Relaxed structures: Fm-3m NaBr(110) on Fddd Sc2Te3(001)

6 cells of NaBr(110) on 3 of Sc2Te3(001), with [1-1-2] along [110]; the film is strained by −0.8% and −0.8% in the plane and +0.7% along its normal. The learned potential PET-MAD placed the film on the substrate, for up to three pairs of terminations. DFT then relaxed up to 6 Å on each side of the interface, with the rest of the substrate held and the rest of the film rigid, and the same atoms of each slab alone.

The interface (54 Br, 54 Na, 48 Sc and 72 Te atoms), relaxed in r2SCAN+rVV10:
228
Lattice="7.1562 0 0 0.009 20.2377 0 0 0 56" pbc="T T F"
Te 2.53 1.778 6.806
Te 7.02 4.969 6.801
Te 4.918 8.524 6.806
Te 2.253 11.715 6.801
Te 0.15 15.27 6.806
Te 4.641 18.461 6.801
Sc 4.773 3.379 7.351
Sc 0.006 10.125 7.351
Sc 2.394 16.871 7.351
Sc 3.577 0.004 8.848
Sc 1.194 3.374 8.849
Sc 5.965 6.75 8.848
Sc 3.582 10.12 8.849
Sc 1.198 13.496 8.848
Sc 5.97 16.866 8.849
Te 6.024 1.582 9.056
Te 3.517 5.167 9.056
Te 1.256 8.328 9.056
Te 5.905 11.912 9.056
Te 3.644 15.074 9.056
Te 1.137 18.658 9.056
Te 2.397 1.708 10.972
Sc 4.773 3.376 11.042
Te 7.152 5.039 10.973
Te 4.786 8.453 10.972
Sc 0.005 10.121 11.042
Te 2.384 11.785 10.973
Te 0.018 15.199 10.972
Sc 2.394 16.867 11.042
Te 4.773 18.531 10.973
Te 5.963 1.687 13.05
Sc 1.194 3.373 13.079
Te 3.581 5.059 13.05
Te 1.196 8.433 13.05
Sc 3.583 10.119 13.079
Te 5.97 11.805 13.05
Te 3.584 15.179 13.05
Sc 5.971 16.865 13.079
Te 1.202 18.55 13.05
Sc 0 0 15.117
Te 2.404 1.661 15.107
Sc 4.772 3.373 15.098
Te 7.141 5.084 15.107
Sc 2.388 6.746 15.117
Te 4.792 8.407 15.107
Sc 0.005 10.119 15.098
Te 2.373 11.83 15.107
Sc 4.777 13.492 15.117
Te 0.025 15.153 15.107
Sc 2.393 16.865 15.098
Te 4.761 18.576 15.107
Sc 1.194 3.373 17.136
Sc 3.583 10.119 17.136
Sc 5.971 16.865 17.136
Te 5.965 1.685 17.165
Te 3.58 5.061 17.165
Te 1.197 8.431 17.165
Te 5.968 11.806 17.165
Te 3.585 15.177 17.165
Te 1.2 18.552 17.165
Te 2.386 1.688 19.231
Te 0.003 5.058 19.231
Te 4.774 8.434 19.231
Te 2.391 11.804 19.231
Te 0.006 15.179 19.231
Te 4.78 18.55 19.231
Sc 0 0 19.26
Sc 2.388 6.746 19.26
Sc 4.777 13.492 19.26
Sc 3.578 0 21.298
Te 5.947 1.712 21.289
Sc 1.194 3.373 21.279
Te 3.598 5.034 21.289
Sc 5.967 6.746 21.298
Te 1.179 8.457 21.289
Sc 3.583 10.119 21.279
Te 5.987 11.78 21.289
Sc 1.199 13.492 21.298
Te 3.567 15.203 21.289
Sc 5.971 16.865 21.279
Te 1.219 18.526 21.289
Sc 0 0 23.318
Te 2.387 1.686 23.346
Te 7.158 5.06 23.346
Sc 2.388 6.746 23.318
Te 4.776 8.432 23.346
Te 2.39 11.806 23.346
Sc 4.777 13.492 23.318
Te 0.008 15.177 23.346
Te 4.778 18.552 23.346
Te 5.934 1.68 25.405
Te 3.612 5.067 25.377
Sc 5.974 6.743 25.393
Te 1.179 8.443 25.372
Te 5.991 11.812 25.418
Sc 1.199 13.502 25.393
Te 3.586 15.174 25.373
Te 1.18 18.563 25.37
Sc 3.57 20.232 25.406
Te 2.28 1.827 27.344
Te 2.49 11.676 27.323
Sc 2.378 6.757 27.422
Te 4.766 8.527 27.42
Sc 2.372 16.881 27.429
Sc 4.779 3.374 27.502
Te 0.019 5.029 27.487
Sc 0.044 10.094 27.503
Sc 4.802 13.534 27.467
Te 0.021 15.151 27.522
Te 4.727 18.58 27.539
Sc 7.112 20.215 27.476
Sc 3.347 0.196 29.311
Sc 5.952 6.848 29.32
Sc 1.371 13.279 29.276
Te 3.63 5.126 29.413
Te 3.462 15.155 29.446
Te 1.252 18.57 29.42
Te 1.253 8.397 29.505
Te 6.03 11.87 29.535
Te 5.848 1.589 29.576
Na 4.233 10.196 31.508
Br 2.084 12.073 31.663
Br 5.578 7.732 31.791
Br 2.612 0.959 31.877
Na 0.069 2.651 32.266
Na 2.884 6.121 32.267
Na 2.309 16.339 32.375
Na 6.729 13.06 32.545
Na 4.969 19.616 32.545
Br 4.93 4.214 32.673
Br 7.072 17.854 32.664
Br 4.63 14.742 32.782
Br 1.208 4.514 34.281
Br 5.642 11.1 34.269
Br 5.996 1.093 34.519
Na 3.53 2.717 34.488
Na 5.788 6.141 34.468
Br 3.177 7.956 34.457
Na 0.883 9.589 34.477
Na 3.384 12.993 34.508
Br 1.031 14.588 34.546
Br 3.488 18.05 34.512
Na 1.125 19.59 34.499
Na 5.853 16.331 34.676
Br 2.268 1.136 36.541
Na 7.051 2.869 36.539
Na 2.217 6.166 36.54
Br 6.925 7.863 36.516
Na 4.533 9.542 36.541
Br 2.16 11.242 36.51
Br 4.63 4.507 36.625
Na 6.95 12.938 36.583
Na 2.25 16.307 36.584
Na 4.672 19.677 36.616
Br 4.6 14.589 36.681
Br 7.043 18 36.685
Br 5.797 1.129 38.687
Na 3.412 2.815 38.687
Br 1.028 4.502 38.687
Na 5.799 6.188 38.687
Br 3.415 7.875 38.687
Na 1.03 9.561 38.687
Br 5.802 11.248 38.687
Na 3.417 12.934 38.687
Br 1.032 14.621 38.687
Na 5.804 16.307 38.687
Br 3.419 17.994 38.687
Na 1.035 19.68 38.687
Br 2.219 1.129 40.784
Na 6.991 2.815 40.784
Br 4.606 4.502 40.784
Na 2.221 6.188 40.784
Br 6.993 7.875 40.784
Na 4.608 9.561 40.784
Br 2.224 11.248 40.784
Na 6.995 12.934 40.784
Br 4.61 14.621 40.784
Na 2.226 16.307 40.784
Br 6.997 17.994 40.784
Na 4.613 19.68 40.784
Br 5.797 1.129 42.881
Na 3.412 2.815 42.881
Br 1.028 4.502 42.881
Na 5.799 6.188 42.881
Br 3.415 7.875 42.881
Na 1.03 9.561 42.881
Br 5.802 11.248 42.881
Na 3.417 12.934 42.881
Br 1.032 14.621 42.881
Na 5.804 16.307 42.881
Br 3.419 17.994 42.881
Na 1.035 19.68 42.881
Na 6.992 2.815 44.946
Na 2.222 6.188 44.946
Na 4.609 9.561 44.946
Na 6.996 12.934 44.946
Na 2.227 16.307 44.946
Na 4.614 19.679 44.946
Br 2.223 1.128 44.997
Br 4.61 4.501 44.997
Br 6.997 7.874 44.997
Br 2.227 11.247 44.997
Br 4.614 14.62 44.997
Br 7.001 17.993 44.997
Br 5.805 1.126 47.037
Br 1.036 4.499 47.037
Br 3.423 7.872 47.037
Br 5.81 11.245 47.037
Br 1.041 14.617 47.037
Br 3.428 17.99 47.037
Na 3.425 2.818 47.169
Na 5.812 6.191 47.169
Na 1.043 9.564 47.169
Na 3.43 12.937 47.169
Na 5.817 16.31 47.169
Na 1.047 19.683 47.169
Na 7 2.811 48.988
Na 2.23 6.184 48.988
Na 4.617 9.557 48.988
Na 7.004 12.93 48.988
Na 2.235 16.303 48.988
Na 4.622 19.676 48.988
Br 2.232 1.126 49.222
Br 4.619 4.499 49.222
Br 7.005 7.872 49.222
Br 2.236 11.245 49.222
Br 4.623 14.618 49.222
Br 7.01 17.991 49.222

The strained slab of Fm-3m NaBr(110) alone (54 Br and 54 Na atoms), relaxed in r2SCAN+rVV10:
108
Lattice="7.1562 0 0 0.009 20.2377 0 0 0 30.24" pbc="T T F"
Br 2.221 1.129 6.685
Br 4.607 4.5 6.684
Br 6.994 7.874 6.684
Br 2.227 11.246 6.685
Br 4.612 14.619 6.683
Br 6.999 17.994 6.684
Na 6.989 2.812 6.909
Na 2.219 6.184 6.909
Na 4.608 9.557 6.91
Na 6.997 12.929 6.909
Na 2.221 16.307 6.91
Na 4.611 19.679 6.913
Na 3.413 2.819 8.729
Na 5.797 6.19 8.727
Na 1.031 9.564 8.728
Na 3.419 12.939 8.723
Na 5.803 16.308 8.723
Na 1.036 19.684 8.726
Br 5.795 1.129 8.867
Br 1.024 4.501 8.866
Br 3.412 7.872 8.865
Br 5.799 11.246 8.866
Br 1.029 14.619 8.864
Br 3.417 17.993 8.866
Br 2.214 1.129 10.912
Br 4.599 4.501 10.911
Br 6.986 7.876 10.91
Br 2.219 11.248 10.909
Br 4.605 14.622 10.91
Br 6.993 17.995 10.91
Na 6.985 2.816 10.959
Na 2.215 6.19 10.958
Na 4.601 9.562 10.958
Na 6.988 12.933 10.958
Na 2.219 16.306 10.958
Na 4.607 19.68 10.957
Br 5.788 1.13 13.022
Na 3.403 2.816 13.022
Br 1.019 4.503 13.022
Na 5.79 6.189 13.022
Br 3.405 7.876 13.022
Na 1.021 9.562 13.022
Br 5.792 11.249 13.022
Na 3.408 12.935 13.022
Br 1.023 14.621 13.022
Na 5.795 16.308 13.022
Br 3.41 17.994 13.022
Na 1.025 19.681 13.022
Br 2.21 1.13 15.119
Na 6.981 2.816 15.119
Br 4.597 4.503 15.119
Na 2.212 6.189 15.119
Br 6.984 7.876 15.119
Na 4.599 9.562 15.119
Br 2.214 11.249 15.119
Na 6.986 12.935 15.119
Br 4.601 14.621 15.119
Na 2.217 16.308 15.119
Br 6.988 17.994 15.119
Na 4.604 19.681 15.119
Br 5.788 1.13 17.216
Na 3.403 2.816 17.216
Br 1.019 4.503 17.216
Na 5.79 6.189 17.216
Br 3.405 7.876 17.216
Na 1.021 9.562 17.216
Br 5.792 11.249 17.216
Na 3.408 12.935 17.216
Br 1.023 14.621 17.216
Na 5.795 16.308 17.216
Br 3.41 17.994 17.216
Na 1.025 19.681 17.216
Br 2.213 1.129 19.332
Na 6.982 2.816 19.281
Br 4.6 4.502 19.332
Na 2.213 6.189 19.281
Br 6.987 7.875 19.332
Na 4.6 9.562 19.281
Br 2.218 11.248 19.332
Na 6.987 12.934 19.281
Br 4.605 14.621 19.332
Na 2.218 16.307 19.281
Br 6.992 17.994 19.332
Na 4.605 19.68 19.281
Br 5.796 1.127 21.372
Br 1.027 4.5 21.372
Br 3.414 7.872 21.372
Br 5.801 11.245 21.372
Br 1.031 14.618 21.372
Br 3.418 17.991 21.372
Na 3.416 2.819 21.504
Na 5.803 6.192 21.504
Na 1.034 9.564 21.504
Na 3.421 12.938 21.504
Na 5.807 16.311 21.504
Na 1.038 19.683 21.504
Na 6.991 2.812 23.323
Na 2.221 6.185 23.323
Na 4.608 9.558 23.323
Na 6.995 12.931 23.323
Na 2.226 16.304 23.323
Na 4.613 19.677 23.323
Br 2.223 1.127 23.557
Br 4.609 4.5 23.557
Br 6.996 7.873 23.557
Br 2.227 11.246 23.557
Br 4.614 14.619 23.557
Br 7.001 17.992 23.557
